Relaxed surfaces of SrAuAs (P63/mmc)

Miller indices refer to the conventional cell with roughly a = 4.5 Å, c = 8.5 Å. A slab's termination, or an adsorbate's site, needn't be the most stable one. Unless it was free, the lattice is the bulk crystal's, which may come from another functional.

A (10-12) slab (10 As, 10 Au and 10 Sr atoms), relaxed in r2SCAN:
30
Lattice="4.4869 0 0 0 11.5368 0 0 0 27.8447" pbc="T T F"
As 2.243 3.776 7.767
Au 0 9.435 7.955
Sr 0 6.035 8.112
Sr 2.243 0.527 8.332
As 2.243 8.659 8.432
Au 0 2.905 8.614
Au 2.243 7.027 10.505
As 0 1.141 10.608
Sr 2.243 3.66 10.987
Sr 0 9.41 11.143
As 0 6.174 11.467
Au 2.243 0.3 11.562
Au 0 4.396 13.37
As 2.243 10.131 13.529
Sr 0 1.066 13.922
Sr 2.243 6.835 13.922
As 2.243 3.539 14.316
Au 0 9.273 14.475
Au 2.243 1.832 16.282
As 0 7.495 16.378
Sr 0 4.26 16.701
Sr 2.243 10.009 16.858
As 0 0.991 17.236
Au 2.243 6.642 17.339
Au 0 10.764 19.23
As 2.243 5.01 19.412
Sr 2.243 1.605 19.513
Sr 0 7.634 19.733
Au 0 4.234 19.89
As 2.243 9.893 20.078

A (11-24) slab (14 As, 14 Au and 14 Sr atoms), relaxed in r2SCAN:
42
Lattice="7.7716 0 0 0 12.3786 0 0 0 24.6718" pbc="T T F"
As 6.426 6.11 7.575
As 1.345 12.3 7.575
Sr 0.129 2.801 7.802
Sr 7.643 8.991 7.802
Au 1.065 5.784 8.04
Au 6.707 11.973 8.04
Au 5.349 4.378 9.108
Au 2.423 10.567 9.108
Sr 3.869 1.201 9.233
As 2.766 4.322 9.173
Sr 3.903 7.39 9.233
As 5.005 10.512 9.173
As 6.506 2.736 10.751
Au 1.347 2.816 10.756
As 1.266 8.925 10.751
Au 6.424 9.005 10.756
Sr 7.69 5.863 10.884
Sr 0.082 12.052 10.884
As 2.643 1.152 12.336
Au 5.213 1.152 12.336
Sr 3.886 4.247 12.336
Au 2.559 7.341 12.336
As 5.129 7.341 12.336
Sr 3.886 10.436 12.336
Sr 0.082 2.63 13.788
Sr 7.69 8.82 13.788
Au 6.424 5.677 13.916
As 1.266 5.757 13.92
Au 1.347 11.866 13.916
As 6.506 11.947 13.92
Sr 3.869 1.103 15.438
Sr 3.903 7.292 15.438
As 5.005 4.171 15.499
As 2.766 10.36 15.499
Au 2.423 4.115 15.564
Au 5.349 10.304 15.564
Au 6.707 2.709 16.632
Au 1.065 8.898 16.632
Sr 7.643 5.692 16.87
Sr 0.129 11.881 16.87
As 1.345 2.383 17.097
As 6.426 8.572 17.097

A (10-13) slab (20 As, 20 Au and 20 Sr atoms), relaxed in r2SCAN:
60
Lattice="8.9739 0 0 2.2435 14.4428 0 0 0 26.87" pbc="T T F"
Sr 8.974 0.356 7.794
Au 4.488 2.947 8.109
Au 8.974 3.478 8.175
As 2.19 2.383 8.56
As 6.785 2.381 8.559
Sr 2.268 5.684 9.035
Sr 6.704 5.681 9.037
As 2.241 9 9.143
As 6.733 8.967 9.131
Au 8.98 7.94 9.782
Au 4.481 7.955 9.779
Sr 4.527 11.133 9.972
Sr 8.936 11.126 9.972
Au 2.265 0.165 10.086
Au 6.709 0.164 10.085
As 2.243 13.516 10.656
As 6.731 13.616 10.824
Sr 4.488 2.441 11.203
Sr 8.973 2.477 11.233
As 4.485 5.802 11.384
As 8.975 5.815 11.402
Au 2.246 4.766 12.137
Au 6.728 4.77 12.137
Sr 2.242 8.161 12.265
Sr 6.732 8.164 12.264
Au 2.244 11.53 12.384
Au 6.731 11.577 12.436
As 4.488 10.568 13.23
As 8.974 10.568 13.231
Sr 4.487 13.823 13.435
Sr 8.974 13.823 13.435
As 2.243 2.635 13.64
As 6.731 2.636 13.639
Au 8.974 1.627 14.434
Au 4.487 1.674 14.486
Sr 4.488 5.042 14.605
Sr 8.973 5.039 14.606
Au 4.485 8.437 14.733
Au 8.977 8.433 14.733
As 2.245 7.402 15.486
As 6.729 7.388 15.468
Sr 6.731 10.726 15.637
Sr 2.243 10.762 15.667
As 2.243 14.031 16.046
As 6.73 14.13 16.214
Au 4.466 13.038 16.784
Au 8.995 13.04 16.785
Sr 2.204 2.071 16.898
Sr 6.769 2.078 16.898
Au 2.25 5.248 17.091
Au 6.725 5.264 17.088
As 4.489 4.204 17.727
As 8.972 4.236 17.739
Sr 4.463 7.519 17.835
Sr 9 7.523 17.833
As 4.541 10.821 18.31
As 8.919 10.822 18.311
Au 6.73 9.726 18.695
Au 2.243 10.257 18.761
Sr 6.73 12.847 19.076

A (11-23) slab (24 As, 24 Au and 24 Sr atoms), relaxed in r2SCAN:
72
Lattice="11.5368 0 0 -5.2353 14.635 0 0 0 25.9657" pbc="T T F"
As 5.35 7.478 7.892
Sr 11.227 0.048 7.95
As 8.168 0.217 8.024
Au 6.028 5.192 8.461
Au 3.571 12.499 8.53
Sr 3.021 5.091 8.708
Sr 0.447 12.457 8.706
As 0.792 2.818 8.817
As -1.829 10.343 8.852
Au -2.986 12.485 9.239
Au -0.278 5.006 9.321
Sr 6.216 10.192 9.28
Sr 8.689 3.148 9.431
Au 6.449 0.782 9.826
Au 3.764 8.037 9.753
As 5.529 3.186 9.913
As 2.951 10.495 9.884
Sr 0.459 8.415 10.319
Sr 3.102 1.117 10.477
Au -2.779 8.723 10.616
As -1.934 6.262 10.688
Au -0.257 1.502 10.791
As -4.605 13.639 10.757
Sr 6.281 6.439 11.213
Sr 3.634 13.779 11.326
Au 1.28 11.445 11.612
Au 3.879 4.11 11.681
As 2.919 6.512 11.696
As 0.291 13.852 11.695
Sr -2.06 11.57 12.134
Sr 0.535 4.289 12.265
Au 6.148 11.813 12.429
Au 8.777 4.573 12.482
As 7 9.392 12.454
As 9.567 2.125 12.57
Sr 3.687 9.532 12.932
Sr 6.298 2.294 13.034
As 0.418 9.701 13.396
Au 3.838 0.013 13.536
As 2.985 2.434 13.512
Au 1.208 7.253 13.484
Sr -2.086 7.537 13.701
Sr 0.509 0.256 13.832
As 7.067 5.314 14.27
Au 6.106 7.716 14.285
As 4.459 12.609 14.271
Au 8.706 0.381 14.353
Sr 1.116 12.682 14.639
Sr 3.704 5.387 14.752
Au -1.294 10.324 15.175
As -2.182 12.822 15.209
Au 1.227 3.103 15.35
As 0.383 5.564 15.278
Sr 6.883 10.709 15.488
Sr 9.526 3.411 15.646
As 7.035 1.331 16.082
As 4.456 8.64 16.053
Au 3.536 11.044 16.14
Au 6.221 3.789 16.213
Sr 1.296 8.678 16.534
Au -1.274 6.819 16.645
Sr 3.769 1.634 16.685
Au -3.801 13.976 16.727
As 0.277 1.483 17.114
As -2.343 9.008 17.148
Sr 6.964 6.735 17.257
Sr 4.303 14.004 17.26
Au 1.179 13.962 17.435
Au 3.957 6.634 17.504
As 1.817 11.608 17.941
Sr -1.241 11.778 18.016
As 4.635 4.348 18.074
